Relaxed structures: Fm-3m Al(100) on P-3m1 SrMg2Sb2(10-11)

16 cells of Al(100) on 3 of SrMg2Sb2(10-11), with [05-3] along [1-10-1]; the film is strained by +1.3% and −2.7% in the plane and +1.0% along its normal. The learned potential PET-MAD placed the film on the substrate, for up to three pairs of terminations. DFT then relaxed up to 6 Å on each side of the interface, with the rest of the substrate held and the rest of the film rigid, and the same atoms of each slab alone.

The interface (Al96Mg42Sb42Sr21), relaxed in r2SCAN+rVV10:
201
Lattice="-7.0704 -8.8251 0 7.0704 -8.8251 0 0 0 50.4" pbc="T T F"
Mg 0 -15.14 7.363
Mg -2.357 -6.315 7.363
Mg 2.356 -6.315 7.363
Sb -2.357 -13.708 7.722
Sb 2.357 -13.708 7.722
Sb 0 -4.883 7.722
Sr -4.714 -11.296 8.08
Sr 0 -11.296 8.08
Sr 4.714 -11.296 8.08
Sb -2.357 -8.938 8.239
Sb 2.356 -8.938 8.239
Sb 0 -0.113 8.239
Mg -4.713 -7.567 9.125
Mg 0.001 -7.566 9.125
Mg 4.714 -7.567 9.125
Mg -2.354 -13.305 10.574
Mg 2.359 -13.305 10.574
Mg 0.002 -4.48 10.574
Sb 0 -11.849 11.367
Sb -2.357 -3.024 11.367
Sb 2.357 -3.024 11.367
Sr -2.357 -9.421 11.632
Sr 2.356 -9.421 11.632
Sr 0 -0.596 11.632
Sb -4.714 -7.026 11.921
Sb 0 -7.026 11.921
Sb 4.714 -7.026 11.921
Mg 0 -14.427 12.713
Mg -2.357 -5.602 12.713
Mg 2.357 -5.602 12.713
Mg -4.714 -11.392 14.199
Mg 0 -11.392 14.199
Mg 4.714 -11.392 14.199
Sb -2.357 -9.967 14.99
Sb 2.357 -9.967 14.99
Sb 0 -1.142 14.99
Sr -4.714 -7.553 15.265
Sr 0 -7.553 15.265
Sr 4.714 -7.553 15.265
Sb 0 -13.963 15.54
Sb -2.357 -5.138 15.54
Sb 2.357 -5.138 15.54
Mg -2.357 -12.539 16.332
Mg 2.357 -12.539 16.332
Mg 0 -3.714 16.332
Mg -2.357 -9.504 17.818
Mg 2.357 -9.504 17.818
Mg 0 -0.678 17.818
Sb -4.714 -8.079 18.61
Sb 0 -8.079 18.61
Sb 4.714 -8.079 18.61
Sr 0 -14.49 18.884
Sr -2.357 -5.665 18.884
Sr 2.357 -5.665 18.884
Sb -2.357 -12.075 19.159
Sb 2.357 -12.075 19.159
Sb 0 -3.25 19.159
Mg -4.714 -10.651 19.951
Mg 0 -10.651 19.951
Mg 4.714 -10.651 19.951
Mg -4.714 -7.615 21.437
Mg 0 -7.615 21.437
Mg 4.714 -7.615 21.437
Sb 0 -15.016 22.229
Sb -2.357 -6.191 22.229
Sb 2.357 -6.191 22.229
Sr -2.357 -12.601 22.504
Sr 2.357 -12.601 22.504
Sr 0 -3.776 22.504
Sb -4.714 -10.187 22.779
Sb 0 -10.187 22.779
Sb 4.714 -10.187 22.779
Mg 0 -17.588 23.57
Mg -2.357 -8.762 23.57
Mg 2.357 -8.762 23.57
Mg 0 -14.552 25.056
Mg -2.357 -5.727 25.056
Mg 2.357 -5.727 25.056
Sb -2.357 -13.128 25.848
Sb 2.357 -13.128 25.848
Sb 0 -4.303 25.848
Sr -4.714 -10.721 26.122
Sr 0.007 -10.719 26.117
Sr 4.718 -10.726 26.136
Sb -0.012 -17.148 26.4
Sb -2.35 -8.327 26.399
Sb 2.361 -8.318 26.394
Mg -4.714 -6.905 27.078
Mg -0.004 -6.896 27.113
Mg 4.713 -6.885 27.134
Mg 2.381 -12.64 28.63
Mg -0.011 -3.812 28.647
Mg -2.356 -12.612 28.656
Sb -4.719 -11.236 29.473
Sb 0.047 -11.212 29.525
Sb 4.723 -11.279 29.596
Sr -2.424 -8.881 29.847
Sr 2.385 -8.85 29.759
Sr 0.011 -0.022 29.837
Sb -0.013 -6.474 29.943
Sb -4.741 -6.45 29.861
Sb 4.718 -6.42 29.959
Mg 2.312 -5.013 30.508
Mg 0.043 -13.814 30.609
Mg -2.41 -5.111 30.618
Al 0.766 -11.382 32.482
Al -2.266 -3.056 32.679
Al 2.547 -13.556 32.897
Al -3.127 -10.887 32.88
Al -4.89 -8.714 32.919
Al 5.231 -8.16 32.904
Al 1.26 -7.533 32.909
Al -0.503 -5.304 32.883
Al 0.385 -15.362 33.034
Al -1.377 -13.073 33.041
Al 2.981 -9.777 32.995
Al -0.942 -9.219 32.994
Al -2.708 -7.025 32.986
Al 3.494 -5.926 32.966
Al 1.728 -3.697 33.007
Al -0.038 -1.491 32.994
Al 2.805 -11.705 34.935
Al 5.025 -10.071 34.942
Al 1.043 -9.516 34.944
Al -0.72 -7.265 34.936
Al -4.687 -6.732 34.919
Al -2.491 -5.04 34.926
Al 0.167 -17.239 35.019
Al -1.596 -15.039 34.959
Al 0.621 -13.323 34.957
Al -3.369 -12.801 34.988
Al -1.142 -11.15 34.953
Al -5.118 -10.601 34.968
Al -2.925 -8.959 34.993
Al 3.253 -7.85 34.975
Al 1.495 -5.639 34.975
Al -0.299 -3.432 34.958
Al 0.385 -15.273 37.036
Al 2.596 -13.639 37.032
Al 0.828 -11.428 37.016
Al -3.143 -10.877 37.044
Al 3.036 -9.773 37.049
Al -0.943 -9.208 37.047
Al -4.913 -8.655 37.045
Al 5.248 -8.125 37.039
Al 1.27 -7.578 37.028
Al -2.701 -7.001 37.028
Al 3.477 -5.91 37.04
Al -0.499 -5.357 37.027
Al -2.275 -3.155 37.017
Al -1.381 -13.088 37.051
Al 1.71 -3.705 37.051
Al -0.053 -1.507 37.055
Al 0.166 -17.218 39.073
Al -1.601 -15.011 39.073
Al 0.608 -13.357 39.073
Al -3.369 -12.805 39.073
Al 2.818 -11.702 39.073
Al -1.16 -11.15 39.073
Al -5.136 -10.599 39.073
Al 5.027 -10.047 39.073
Al 1.05 -9.496 39.073
Al -2.927 -8.944 39.073
Al 3.26 -7.841 39.073
Al -0.718 -7.29 39.073
Al -4.695 -6.738 39.073
Al 1.492 -5.635 39.073
Al -2.485 -5.083 39.073
Al -0.276 -3.429 39.073
Al 0.385 -15.288 41.098
Al 2.594 -13.633 41.098
Al -1.383 -13.082 41.098
Al 0.827 -11.427 41.098
Al -3.15 -10.875 41.098
Al 3.036 -9.772 41.098
Al -0.941 -9.22 41.098
Al -4.918 -8.669 41.098
Al 5.246 -8.117 41.098
Al 1.268 -7.566 41.098
Al -2.709 -7.014 41.098
Al 3.478 -5.911 41.098
Al -0.499 -5.359 41.098
Al 1.71 -3.705 41.098
Al -2.267 -3.153 41.098
Al -0.057 -1.498 41.098
Al 0.166 -17.22 43.14
Al -1.601 -15.014 43.14
Al 0.608 -13.359 43.14
Al -3.369 -12.807 43.14
Al 2.817 -11.704 43.14
Al -1.16 -11.153 43.14
Al -5.137 -10.601 43.14
Al 5.027 -10.049 43.14
Al 1.05 -9.498 43.14
Al -2.927 -8.946 43.14
Al 3.259 -7.843 43.14
Al -0.718 -7.292 43.14
Al -4.695 -6.74 43.14
Al 1.492 -5.637 43.14
Al -2.485 -5.085 43.14
Al -0.276 -3.431 43.14

The strained slab of Fm-3m Al(100) alone (Al96), relaxed in r2SCAN+rVV10:
96
Lattice="-7.0704 -8.8251 0 7.0704 -8.8251 0 0 0 24" pbc="T T F"
Al 0.397 -15.293 6.884
Al 2.607 -13.639 6.884
Al -1.37 -13.087 6.884
Al 0.839 -11.432 6.884
Al -3.138 -10.881 6.884
Al 3.049 -9.778 6.884
Al -0.928 -9.226 6.884
Al -4.905 -8.675 6.884
Al 5.258 -8.123 6.884
Al 1.281 -7.571 6.884
Al -2.696 -7.02 6.884
Al 3.491 -5.917 6.884
Al -0.486 -5.365 6.884
Al 1.723 -3.71 6.884
Al -2.254 -3.159 6.884
Al -0.045 -1.504 6.884
Al 0.176 -17.224 8.917
Al -1.591 -15.018 8.917
Al 0.618 -13.363 8.917
Al -3.359 -12.811 8.917
Al 2.828 -11.708 8.917
Al -1.149 -11.156 8.917
Al -5.126 -10.605 8.917
Al 5.037 -10.053 8.917
Al 1.06 -9.502 8.917
Al -2.917 -8.95 8.917
Al 3.27 -7.847 8.917
Al -0.707 -7.296 8.917
Al -4.684 -6.744 8.917
Al 1.502 -5.641 8.917
Al -2.475 -5.089 8.917
Al -0.265 -3.435 8.917
Al 0.397 -15.293 10.993
Al 2.607 -13.638 10.993
Al -1.37 -13.087 10.993
Al 0.839 -11.432 10.993
Al -3.138 -10.88 10.993
Al 3.049 -9.777 10.993
Al -0.928 -9.226 10.993
Al -4.905 -8.674 10.993
Al 5.258 -8.123 10.993
Al 1.281 -7.571 10.993
Al -2.696 -7.019 10.993
Al 3.491 -5.916 10.993
Al -0.486 -5.365 10.993
Al 1.723 -3.71 10.993
Al -2.254 -3.159 10.993
Al -0.044 -1.504 10.993
Al 0.177 -17.224 13.014
Al -1.591 -15.017 13.014
Al 0.619 -13.363 13.014
Al -3.358 -12.811 13.014
Al 2.828 -11.708 13.014
Al -1.149 -11.156 13.014
Al -5.126 -10.605 13.014
Al 5.038 -10.053 13.014
Al 1.061 -9.502 13.014
Al -2.917 -8.95 13.014
Al 3.27 -7.847 13.014
Al -0.707 -7.295 13.014
Al -4.684 -6.744 13.014
Al 1.502 -5.641 13.014
Al -2.475 -5.089 13.014
Al -0.265 -3.434 13.014
Al 0.395 -15.293 15.039
Al 2.605 -13.639 15.039
Al -1.372 -13.087 15.039
Al 0.837 -11.432 15.039
Al -3.14 -10.881 15.039
Al 3.047 -9.778 15.039
Al -0.93 -9.226 15.039
Al -4.908 -8.675 15.039
Al 5.256 -8.123 15.039
Al 1.279 -7.572 15.039
Al -2.698 -7.02 15.039
Al 3.488 -5.917 15.039
Al -0.489 -5.365 15.039
Al 1.721 -3.711 15.039
Al -2.256 -3.159 15.039
Al -0.047 -1.504 15.039
Al 0.177 -17.226 17.08
Al -1.591 -15.019 17.08
Al 0.618 -13.365 17.08
Al -3.359 -12.813 17.08
Al 2.828 -11.71 17.08
Al -1.149 -11.158 17.08
Al -5.126 -10.607 17.08
Al 5.037 -10.055 17.08
Al 1.06 -9.504 17.08
Al -2.917 -8.952 17.08
Al 3.27 -7.849 17.08
Al -0.707 -7.297 17.08
Al -4.684 -6.746 17.08
Al 1.502 -5.643 17.08
Al -2.475 -5.091 17.08
Al -0.265 -3.436 17.08
